Relaxed structures from a DFT study of an adatom of Au on free-standing monolayer 2H-WTe2

They can include metastable forms and reference structures, such as a clean host or a free molecule. Learned potentials proposed many of the starting structures, and made any amorphous part.

A slab (AuTe72W36, charge -1), relaxed in r2SCAN+rVV10:
109
Lattice="21.2283 0 0 -10.6142 18.3843 0 0 0 20" pbc="T T F"
Te 0.001 2.021 7.091
Te 3.534 2.039 7.094
Te 7.075 2.04 7.081
Te 10.614 2.04 7.084
Te 14.154 2.04 7.079
Te 17.696 2.039 7.092
Te -1.765 5.097 7.088
Te 1.767 5.097 7.088
Te 5.304 5.107 7.081
Te 8.843 5.106 7.082
Te 12.385 5.106 7.081
Te 15.925 5.107 7.079
Te -3.534 8.171 7.084
Te 0.001 8.169 7.086
Te 3.536 8.171 7.086
Te 7.074 8.173 7.084
Te 10.614 8.173 7.082
Te 14.155 8.173 7.083
Te -5.306 11.239 7.086
Te -1.768 11.236 7.089
Te 1.769 11.236 7.089
Te 5.307 11.238 7.087
Te 8.844 11.238 7.082
Te 12.385 11.238 7.082
Te -7.083 14.307 7.091
Te -3.54 14.301 7.088
Te 0 14.299 7.09
Te 3.541 14.301 7.088
Te 7.084 14.306 7.091
Te 10.615 14.305 7.095
Te -8.862 17.372 7.091
Te -5.317 17.365 7.091
Te -1.771 17.361 7.088
Te 1.771 17.361 7.087
Te 5.317 17.365 7.09
Te 8.864 17.372 7.091
W 0.001 -0.002 8.922
W 7.076 0.001 8.884
W 14.153 0.001 8.882
W -1.758 3.056 8.883
W 1.759 3.057 8.884
W 5.315 3.068 8.879
W 8.843 3.062 8.879
W 12.386 3.062 8.878
W 15.915 3.068 8.877
W -3.537 6.128 8.88
W 0.001 6.128 8.884
W 3.538 6.127 8.882
W 7.074 6.128 8.88
W 10.615 6.128 8.878
W 14.155 6.127 8.877
W -5.304 9.193 8.881
W -1.767 9.192 8.884
W 1.768 9.193 8.885
W 5.306 9.194 8.883
W 8.845 9.195 8.88
W 12.385 9.195 8.879
W 10.614 12.247 8.88
W -7.076 12.257 8.883
W -3.537 12.258 8.886
W 0.001 12.257 8.887
W 3.538 12.258 8.886
W 7.078 12.256 8.884
W -8.845 15.334 8.886
W -5.307 15.32 8.887
W -1.77 15.319 8.887
W 1.771 15.32 8.886
W 5.308 15.321 8.886
W 8.847 15.335 8.886
W -7.09 18.379 8.886
W 0 18.382 8.883
W 7.09 18.379 8.884
Te 0 2.039 10.739
Te 3.539 2.044 10.683
Te 7.075 2.044 10.681
Te 10.615 2.044 10.677
Te 14.155 2.044 10.679
Te 17.689 2.044 10.681
Te -1.767 5.1 10.679
Te 1.767 5.1 10.681
Te 5.307 5.105 10.68
Te 8.845 5.107 10.675
Te 12.385 5.107 10.674
Te 15.923 5.105 10.677
Te -3.537 8.168 10.679
Te 0 8.167 10.683
Te 3.538 8.168 10.681
Te 7.077 8.171 10.678
Te 10.615 8.171 10.675
Te 14.153 8.17 10.676
Te -5.308 11.236 10.681
Te -1.769 11.234 10.683
Te 1.77 11.234 10.684
Te 5.309 11.237 10.682
Te 8.847 11.236 10.682
Te 12.383 11.236 10.68
Te -7.081 14.304 10.683
Te -3.54 14.3 10.686
Te 0.001 14.3 10.684
Te 3.541 14.301 10.685
Te 7.082 14.304 10.683
Te 10.615 14.297 10.684
Te -8.849 17.365 10.742
Te -5.314 17.366 10.683
Te -1.771 17.364 10.682
Te 1.772 17.364 10.681
Te 5.315 17.366 10.681
Te 8.85 17.366 10.741
Au -10.612 18.379 12.921

A slab (AuTe72W36, charge -1, net moment 2 μB), relaxed in r2SCAN+rVV10:
109
Lattice="21.2283 0 0 -10.6142 18.3843 0 0 0 20" pbc="T T F"
Te 0.001 2.034 7.186
Te 3.539 2.049 7.171
Te 7.076 2.042 7.172
Te 10.615 2.042 7.167
Te 14.154 2.042 7.171
Te 17.692 2.049 7.17
Te -1.766 5.103 7.183
Te 1.768 5.102 7.184
Te 5.307 5.11 7.17
Te 8.845 5.107 7.168
Te 12.385 5.107 7.168
Te 15.924 5.11 7.171
Te -3.535 8.172 7.178
Te 0.001 8.171 7.179
Te 3.537 8.172 7.178
Te 7.074 8.17 7.171
Te 10.615 8.172 7.17
Te 14.156 8.171 7.171
Te -5.309 11.239 7.183
Te -1.768 11.235 7.18
Te 1.77 11.235 7.179
Te 5.31 11.239 7.183
Te 8.84 11.232 7.171
Te 12.39 11.232 7.171
Te -7.084 14.304 7.187
Te -3.543 14.3 7.185
Te 0.001 14.297 7.177
Te 3.543 14.299 7.184
Te 7.086 14.304 7.187
Te 10.615 14.301 7.199
Te -8.845 17.363 7.199
Te -5.301 17.36 7.17
Te -1.767 17.36 7.171
Te 1.768 17.36 7.171
Te 5.302 17.359 7.17
Te 8.847 17.363 7.2
W 0.002 0.003 8.998
W 3.562 0.013 8.963
W 10.614 0.001 8.966
W 17.667 0.013 8.962
W -1.765 3.056 8.979
W 1.768 3.055 8.979
W 5.308 3.07 8.967
W 8.848 3.065 8.963
W 12.382 3.064 8.963
W 15.922 3.068 8.966
W -3.54 6.129 8.972
W 0.001 6.131 8.976
W 3.543 6.128 8.972
W 7.077 6.127 8.966
W 10.615 6.127 8.963
W 14.153 6.127 8.966
W -5.307 9.191 8.972
W -1.767 9.192 8.975
W 1.769 9.193 8.975
W 5.309 9.19 8.972
W 8.843 9.189 8.967
W 12.387 9.19 8.966
W 10.615 12.23 8.962
W -7.08 12.262 8.979
W -3.536 12.255 8.976
W 0.001 12.256 8.975
W 3.537 12.255 8.976
W 7.081 12.262 8.979
W -8.842 15.32 8.998
W -5.315 15.325 8.979
W -1.766 15.323 8.972
W 1.768 15.322 8.972
W 5.316 15.322 8.979
W 8.845 15.319 8.999
W -3.534 18.381 8.967
W 3.535 18.382 8.967
Te 0.001 2.048 10.789
Te 3.548 2.047 10.769
Te 7.08 2.045 10.758
Te 10.615 2.045 10.76
Te 14.15 2.044 10.759
Te 17.682 2.048 10.769
Te -1.771 5.107 10.768
Te 1.772 5.106 10.768
Te 5.312 5.108 10.766
Te 8.848 5.106 10.76
Te 12.383 5.106 10.759
Te 15.918 5.108 10.765
Te -3.538 8.17 10.768
Te 0.001 8.172 10.772
Te 3.54 8.17 10.768
Te 7.078 8.167 10.765
Te 10.615 8.167 10.759
Te 14.152 8.167 10.764
Te -5.308 11.233 10.769
Te -1.768 11.235 10.772
Te 1.769 11.235 10.772
Te 5.309 11.233 10.769
Te 8.846 11.225 10.768
Te 12.384 11.225 10.768
Te -7.071 14.297 10.788
Te -3.537 14.302 10.768
Te 0.001 14.3 10.769
Te 3.538 14.301 10.768
Te 7.073 14.297 10.789
Te 10.616 14.284 10.78
Te -8.831 17.371 10.781
Te -5.298 17.369 10.77
Te -1.766 17.366 10.766
Te 1.767 17.366 10.765
Te 5.299 17.368 10.769
Te 8.833 17.371 10.779
Au 10.607 16.338 12.833

A slab (AuTe72W36, charge -1), relaxed in HSE06:
109
Lattice="21.1208 0 0 -10.5604 18.2912 0 0 0 20" pbc="T T F"
Te 0 2.005 7.096
Te 3.514 2.034 7.057
Te 7.037 2.03 7.056
Te 10.561 2.03 7.053
Te 14.084 2.03 7.057
Te 17.607 2.034 7.057
Te -1.754 5.074 7.071
Te 1.755 5.074 7.071
Te 5.276 5.083 7.058
Te 8.798 5.082 7.053
Te 12.323 5.082 7.053
Te 15.846 5.083 7.058
Te -3.517 8.131 7.066
Te 0.001 8.129 7.07
Te 3.518 8.131 7.067
Te 7.036 8.133 7.059
Te 10.56 8.133 7.055
Te 14.085 8.132 7.058
Te -5.283 11.186 7.07
Te -1.76 11.179 7.071
Te 1.761 11.179 7.071
Te 5.284 11.186 7.071
Te 8.796 11.183 7.057
Te 12.325 11.183 7.056
Te -7.064 14.24 7.096
Te -3.529 14.226 7.071
Te 0.001 14.223 7.066
Te 3.529 14.226 7.073
Te 7.064 14.24 7.097
Te 10.56 14.248 7.092
Te -8.819 17.264 7.093
Te -5.282 17.269 7.056
Te -1.76 17.27 7.059
Te 1.761 17.269 7.059
Te 5.282 17.269 7.057
Te 8.819 17.264 7.094
W 3.527 0.003 8.84
W 17.594 0.004 8.841
W 8.802 3.049 8.847
W 12.319 3.049 8.847
W 10.561 6.096 8.847
W 12.323 9.147 8.85
W 10.561 12.187 8.84
W 10.561 0 8.852
W 1.765 3.046 8.869
W 19.355 3.045 8.869
W 5.278 3.051 8.85
W 15.844 3.051 8.85
W -3.519 6.098 8.859
W 0.001 6.098 8.867
W 3.519 6.097 8.859
W 7.039 6.097 8.851
W 14.082 6.097 8.851
W -5.279 9.147 8.858
W -1.759 9.146 8.865
W 1.759 9.146 8.865
W 5.279 9.147 8.86
W 8.798 9.147 8.85
W -3.52 12.194 8.866
W 0 12.194 8.865
W 3.52 12.193 8.868
W 7.046 12.191 8.87
W 14.076 12.19 8.868
W -5.28 15.25 8.868
W -1.76 15.241 8.859
W 1.76 15.241 8.86
W 5.28 15.25 8.87
W 8.821 15.253 8.917
W 12.3 15.253 8.917
W -3.521 18.288 8.85
W 3.521 18.288 8.851
W 10.56 18.27 8.917
Te 7.041 2.033 10.641
Te 10.56 2.034 10.644
Te 14.08 2.033 10.641
Te 5.282 5.078 10.649
Te 8.802 5.08 10.643
Te 12.319 5.08 10.643
Te 15.839 5.079 10.649
Te 7.044 8.129 10.649
Te 10.561 8.129 10.641
Te 14.078 8.129 10.648
Te -1.761 17.278 10.649
Te 1.761 17.278 10.649
Te 0 2.039 10.678
Te 3.528 2.023 10.653
Te 17.593 2.023 10.654
Te -1.763 5.079 10.659
Te 1.763 5.079 10.659
Te -3.523 8.128 10.656
Te 0 8.13 10.662
Te 3.523 8.128 10.656
Te -5.283 11.176 10.659
Te -1.76 11.178 10.661
Te 1.76 11.178 10.662
Te 5.284 11.176 10.661
Te 8.813 11.176 10.654
Te 12.309 11.176 10.653
Te -7.035 14.223 10.676
Te -3.521 14.23 10.659
Te 0 14.229 10.657
Te 3.521 14.23 10.66
Te 7.036 14.223 10.678
Te 10.561 14.215 10.726
Te -8.79 17.281 10.724
Te -5.284 17.286 10.654
Te 5.285 17.287 10.655
Te 8.791 17.281 10.725
Au 10.562 16.258 12.947

A slab (AuTe72W36, charge -1), relaxed in HSE06:
109
Lattice="21.1208 0 0 -10.5604 18.2912 0 0 0 20" pbc="T T F"
Te 0 2.01 7.029
Te 3.515 2.029 7.032
Te 7.039 2.03 7.018
Te 10.56 2.03 7.021
Te 14.082 2.03 7.018
Te 17.606 2.029 7.031
Te -1.757 5.069 7.028
Te 1.757 5.069 7.028
Te 5.277 5.081 7.018
Te 8.799 5.08 7.02
Te 12.322 5.08 7.02
Te 15.843 5.081 7.018
Te -3.518 8.128 7.023
Te 0 8.126 7.022
Te 3.518 8.128 7.023
Te 7.038 8.131 7.021
Te 10.56 8.131 7.02
Te 14.083 8.131 7.021
Te -5.28 11.181 7.023
Te -1.76 11.178 7.025
Te 1.76 11.178 7.025
Te 5.28 11.181 7.024
Te 8.799 11.181 7.019
Te 12.322 11.181 7.019
Te -7.049 14.235 7.028
Te -3.523 14.228 7.023
Te 0 14.227 7.025
Te 3.523 14.228 7.023
Te 7.049 14.235 7.028
Te 10.56 14.233 7.032
Te -8.819 17.286 7.029
Te -5.292 17.278 7.029
Te -1.763 17.274 7.024
Te 1.763 17.274 7.023
Te 5.292 17.278 7.028
Te 8.819 17.286 7.029
W 7.039 0.002 8.817
W 14.082 0.001 8.817
W -1.75 3.038 8.821
W 1.75 3.039 8.821
W 8.799 3.047 8.814
W 12.322 3.047 8.814
W 5.288 3.053 8.814
W 15.834 3.053 8.813
W -3.521 6.096 8.816
W 0 6.098 8.819
W 3.52 6.095 8.817
W 7.038 6.097 8.815
W 10.561 6.097 8.814
W 14.083 6.097 8.814
W -5.278 9.147 8.816
W -1.758 9.145 8.818
W 1.758 9.145 8.819
W 5.278 9.147 8.817
W 8.8 9.148 8.815
W 12.321 9.148 8.814
W -7.042 12.195 8.817
W -3.52 12.196 8.819
W 0 12.194 8.819
W 3.52 12.196 8.819
W 7.042 12.195 8.818
W 10.56 12.186 8.815
W -5.28 15.242 8.82
W -1.762 15.241 8.819
W 1.762 15.242 8.819
W 5.28 15.243 8.82
W -8.804 15.257 8.822
W 8.804 15.257 8.822
W -7.055 18.287 8.822
W 0 18.289 8.817
W 7.054 18.288 8.821
W 0 0 8.859
Te 3.523 2.034 10.617
Te 7.039 2.033 10.613
Te 10.561 2.033 10.609
Te 14.082 2.033 10.612
Te 17.597 2.034 10.616
Te -1.758 5.073 10.613
Te 1.758 5.073 10.613
Te 5.28 5.079 10.613
Te 8.8 5.081 10.608
Te 12.321 5.081 10.608
Te 15.841 5.079 10.612
Te -3.519 8.127 10.612
Te 0 8.127 10.615
Te 3.519 8.127 10.612
Te 7.04 8.129 10.61
Te 10.561 8.13 10.608
Te 14.081 8.129 10.609
Te -5.282 11.18 10.612
Te -1.761 11.177 10.613
Te 1.761 11.178 10.614
Te 5.282 11.18 10.613
Te 8.802 11.179 10.613
Te 12.319 11.179 10.613
Te -7.046 14.233 10.614
Te -3.523 14.228 10.616
Te 0 14.227 10.614
Te 3.523 14.228 10.616
Te 7.046 14.233 10.614
Te 10.56 14.223 10.617
Te -5.289 17.277 10.614
Te -1.763 17.276 10.612
Te 1.763 17.276 10.612
Te 5.289 17.277 10.613
Te 0 2.023 10.674
Te -8.809 17.28 10.675
Te 8.809 17.28 10.675
Au -10.559 18.289 12.982

A slab (AuTe72W36, charge +1), relaxed in HSE06:
109
Lattice="21.1208 0 0 -10.5604 18.2912 0 0 0 20" pbc="T T F"
Te 0.001 2.034 7.236
Te 3.528 2.038 7.235
Te 7.042 2.033 7.237
Te 10.561 2.033 7.23
Te 14.081 2.033 7.236
Te 17.595 2.038 7.236
Te -1.761 5.076 7.243
Te 1.762 5.076 7.244
Te 5.283 5.083 7.231
Te 8.802 5.081 7.229
Te 12.321 5.081 7.23
Te 15.839 5.084 7.232
Te -3.519 8.13 7.237
Te 0 8.129 7.235
Te 3.52 8.129 7.235
Te 7.04 8.126 7.231
Te 10.561 8.129 7.236
Te 14.082 8.126 7.231
Te -5.284 11.179 7.244
Te -1.76 11.178 7.234
Te 1.761 11.178 7.235
Te 5.285 11.179 7.243
Te 8.799 11.169 7.235
Te 12.323 11.17 7.236
Te -7.038 14.225 7.235
Te -3.523 14.23 7.244
Te 0 14.226 7.236
Te 3.523 14.23 7.243
Te 7.039 14.225 7.236
Te -5.271 17.278 7.236
Te -1.756 17.276 7.231
Te 1.757 17.276 7.231
Te 5.273 17.277 7.236
Te 10.56 14.211 7.261
Te -8.787 17.283 7.262
Te 8.788 17.282 7.259
W -0.002 0.017 9.043
W 3.558 0.022 9.042
W 10.561 0.003 9.03
W 17.567 0.019 9.041
W 1.759 3.035 9.042
W 19.364 3.037 9.041
W 5.282 3.057 9.034
W 8.804 3.051 9.029
W 12.319 3.05 9.029
W 15.84 3.057 9.034
W 0 6.099 9.035
W 3.528 6.097 9.034
W 7.043 6.096 9.03
W 10.561 6.094 9.029
W 14.079 6.096 9.03
W 17.595 6.096 9.034
W -1.758 9.146 9.033
W 1.76 9.146 9.033
W 5.284 9.14 9.033
W 8.795 9.141 9.034
W 12.328 9.14 9.034
W 15.837 9.14 9.034
W -3.518 12.193 9.035
W 0 12.193 9.033
W 3.519 12.193 9.034
W 7.05 12.202 9.041
W 10.56 12.153 9.041
W 14.072 12.203 9.041
W -8.785 15.232 9.043
W -5.292 15.247 9.042
W -1.756 15.249 9.034
W 1.758 15.248 9.033
W 5.292 15.246 9.041
W 8.786 15.235 9.043
W -3.511 18.288 9.034
W 3.513 18.289 9.034
Te 0 2.044 10.849
Te 7.048 2.036 10.826
Te 10.561 2.035 10.828
Te 14.075 2.036 10.827
Te 3.534 2.051 10.841
Te 17.588 2.05 10.839
Te -1.762 5.084 10.829
Te 1.764 5.084 10.828
Te 5.287 5.087 10.833
Te 8.803 5.08 10.828
Te 12.319 5.08 10.827
Te 15.836 5.087 10.833
Te -3.519 8.13 10.83
Te 0.001 8.131 10.832
Te 3.52 8.13 10.83
Te 7.039 8.122 10.832
Te 10.561 8.122 10.827
Te 14.083 8.122 10.833
Te -5.279 11.174 10.829
Te -1.758 11.177 10.832
Te 1.759 11.177 10.831
Te 5.279 11.174 10.828
Te 8.791 11.157 10.84
Te 12.33 11.157 10.84
Te -7.029 14.22 10.849
Te -3.515 14.228 10.828
Te 0.001 14.226 10.83
Te 3.516 14.227 10.829
Te 7.03 14.22 10.848
Te 10.56 14.219 10.808
Te -8.794 17.278 10.806
Te -5.256 17.277 10.841
Te -1.751 17.277 10.833
Te 1.753 17.277 10.832
Te 5.258 17.277 10.839
Te 8.794 17.278 10.811
Au 10.581 16.257 12.771

A slab (AuTe72W36, net moment 1 μB), relaxed in HSE06:
109
Lattice="21.1208 0 0 -10.5604 18.2912 0 0 0 20" pbc="T T F"
Te 0.001 2.022 7.137
Te 3.52 2.035 7.123
Te 7.039 2.031 7.122
Te 10.561 2.032 7.117
Te 14.082 2.031 7.122
Te 17.602 2.036 7.122
Te -1.758 5.075 7.129
Te 1.759 5.075 7.129
Te 5.28 5.082 7.12
Te 8.8 5.081 7.117
Te 12.321 5.081 7.117
Te 15.842 5.082 7.119
Te -3.519 8.13 7.122
Te 0 8.128 7.122
Te 3.52 8.129 7.123
Te 7.039 8.129 7.119
Te 10.561 8.131 7.121
Te 14.082 8.129 7.119
Te -5.284 11.182 7.129
Te -1.761 11.179 7.123
Te 1.761 11.178 7.122
Te 5.284 11.182 7.128
Te 8.798 11.177 7.122
Te 12.324 11.177 7.122
Te -7.048 14.232 7.137
Te -3.525 14.228 7.129
Te 0 14.226 7.122
Te 3.526 14.228 7.129
Te 7.049 14.231 7.136
Te 10.561 14.229 7.148
Te -8.802 17.274 7.149
Te -5.278 17.273 7.123
Te -1.759 17.274 7.12
Te 1.759 17.274 7.119
Te 5.278 17.273 7.122
Te 8.803 17.274 7.148
W 0 0.001 8.949
W 3.538 0.01 8.918
W 10.561 0.001 8.916
W 17.584 0.01 8.917
W 1.76 3.043 8.928
W 8.802 3.049 8.914
W 12.319 3.049 8.914
W 19.362 3.043 8.928
W 5.28 3.053 8.918
W 15.842 3.053 8.917
W -3.522 6.097 8.919
W 0 6.098 8.922
W 3.523 6.097 8.919
W 7.041 6.097 8.916
W 10.561 6.096 8.914
W 14.081 6.097 8.915
W -5.281 9.144 8.919
W -1.759 9.146 8.918
W 1.76 9.146 8.918
W 5.282 9.144 8.919
W 8.797 9.144 8.917
W 12.325 9.144 8.917
W -7.044 12.197 8.928
W -3.519 12.193 8.922
W 0 12.193 8.918
W 3.52 12.193 8.921
W 7.045 12.197 8.927
W 10.561 12.175 8.917
W -8.8 15.242 8.948
W -5.285 15.245 8.928
W -1.758 15.244 8.919
W 1.759 15.244 8.919
W 5.286 15.245 8.927
W 8.801 15.242 8.948
W -3.517 18.288 8.918
W 3.518 18.288 8.917
Te 0 2.04 10.736
Te 3.528 2.037 10.721
Te 7.043 2.034 10.71
Te 10.561 2.033 10.711
Te 14.079 2.034 10.71
Te 17.593 2.037 10.72
Te -1.762 5.083 10.717
Te 1.762 5.083 10.717
Te 5.283 5.083 10.715
Te 8.802 5.08 10.711
Te 12.32 5.08 10.71
Te 15.838 5.083 10.715
Te -3.519 8.13 10.714
Te 0 8.131 10.716
Te 3.52 8.13 10.714
Te 7.04 8.126 10.714
Te 10.561 8.127 10.71
Te 14.081 8.126 10.714
Te -5.279 11.175 10.717
Te -1.758 11.177 10.716
Te 1.759 11.177 10.716
Te 5.28 11.175 10.716
Te 8.8 11.169 10.72
Te 12.321 11.169 10.72
Te -7.034 14.222 10.735
Te -3.517 14.227 10.717
Te 0.001 14.226 10.715
Te 3.518 14.227 10.716
Te 7.034 14.223 10.735
Te 10.561 14.217 10.735
Te -8.792 17.279 10.736
Te -5.272 17.279 10.722
Te -1.757 17.276 10.715
Te 1.758 17.276 10.714
Te 5.273 17.279 10.72
Te 8.792 17.28 10.735
Au 10.566 16.257 12.883

A slab (AuTe72W36, charge +1), relaxed in rev-vdW-DF2:
109
Lattice="21.2486 0 0 -10.6243 18.4018 0 0 0 20" pbc="T T F"
Te 0 2.041 7.224
Te 7.082 2.044 7.21
Te 10.624 2.044 7.198
Te 14.167 2.044 7.211
Te 3.546 2.053 7.211
Te 17.703 2.053 7.21
Te -1.771 5.105 7.23
Te 1.771 5.105 7.229
Te 5.312 5.115 7.207
Te 8.853 5.112 7.199
Te 12.396 5.112 7.198
Te 15.936 5.116 7.207
Te -3.539 8.18 7.218
Te 0 8.179 7.219
Te 3.539 8.18 7.219
Te 7.08 8.176 7.206
Te 10.624 8.18 7.21
Te 14.169 8.177 7.207
Te -5.318 11.249 7.229
Te -1.771 11.246 7.22
Te 1.771 11.246 7.218
Te 5.318 11.249 7.228
Te 8.849 11.238 7.21
Te 12.4 11.238 7.209
Te -7.086 14.315 7.224
Te -3.548 14.316 7.229
Te 0 14.31 7.218
Te 3.548 14.316 7.229
Te 7.087 14.315 7.222
Te -5.303 17.379 7.211
Te -1.767 17.378 7.208
Te 1.767 17.378 7.206
Te 5.303 17.38 7.21
Te 10.625 14.302 7.252
Te -8.844 17.385 7.251
Te 8.845 17.386 7.253
W 3.585 0.025 9.034
W 10.625 0.004 9.023
W 17.662 0.027 9.034
W 1.769 3.05 9.046
W 19.479 3.048 9.046
W 5.312 3.076 9.028
W 8.858 3.069 9.017
W 12.39 3.07 9.017
W 15.938 3.076 9.028
W 0.001 6.137 9.039
W 3.549 6.133 9.034
W 7.086 6.133 9.022
W 10.625 6.128 9.017
W 14.162 6.132 9.023
W 17.698 6.134 9.034
W -1.77 9.201 9.038
W 1.77 9.202 9.037
W 5.318 9.194 9.033
W 8.845 9.197 9.027
W 12.403 9.198 9.027
W 15.932 9.194 9.034
W 10.625 12.216 9.033
W -3.539 12.267 9.038
W 0.001 12.267 9.037
W 3.539 12.266 9.037
W 7.098 12.28 9.044
W 14.15 12.278 9.045
W -5.328 15.343 9.046
W -1.767 15.342 9.034
W 1.767 15.343 9.033
W 5.33 15.343 9.045
W -3.534 18.398 9.028
W 3.534 18.396 9.028
W 0.002 0.017 9.058
W -8.839 15.328 9.058
W 8.838 15.326 9.057
Te 10.624 2.049 10.837
Te 7.092 2.05 10.836
Te 14.156 2.05 10.835
Te -1.776 5.113 10.849
Te 1.776 5.113 10.85
Te 5.322 5.116 10.848
Te 8.857 5.11 10.836
Te 12.391 5.11 10.837
Te 15.927 5.116 10.848
Te 7.084 8.168 10.848
Te 10.624 8.168 10.835
Te 14.165 8.168 10.848
Te -5.314 11.241 10.849
Te 5.314 11.241 10.848
Te -3.538 14.317 10.849
Te 3.538 14.317 10.847
Te 10.624 14.293 10.837
Te -8.836 17.39 10.839
Te -1.762 17.386 10.848
Te 1.762 17.386 10.848
Te 8.836 17.389 10.836
Te 0 2.058 10.878
Te 3.559 2.061 10.86
Te 17.689 2.061 10.861
Te -3.543 8.178 10.852
Te 0 8.18 10.856
Te 3.543 8.178 10.85
Te -1.769 11.245 10.856
Te 1.77 11.245 10.856
Te 8.848 11.222 10.859
Te 12.4 11.222 10.86
Te -7.071 14.306 10.878
Te 0 14.314 10.851
Te 7.071 14.306 10.878
Te -5.289 17.387 10.86
Te 5.289 17.387 10.86
Au 10.621 16.361 12.802
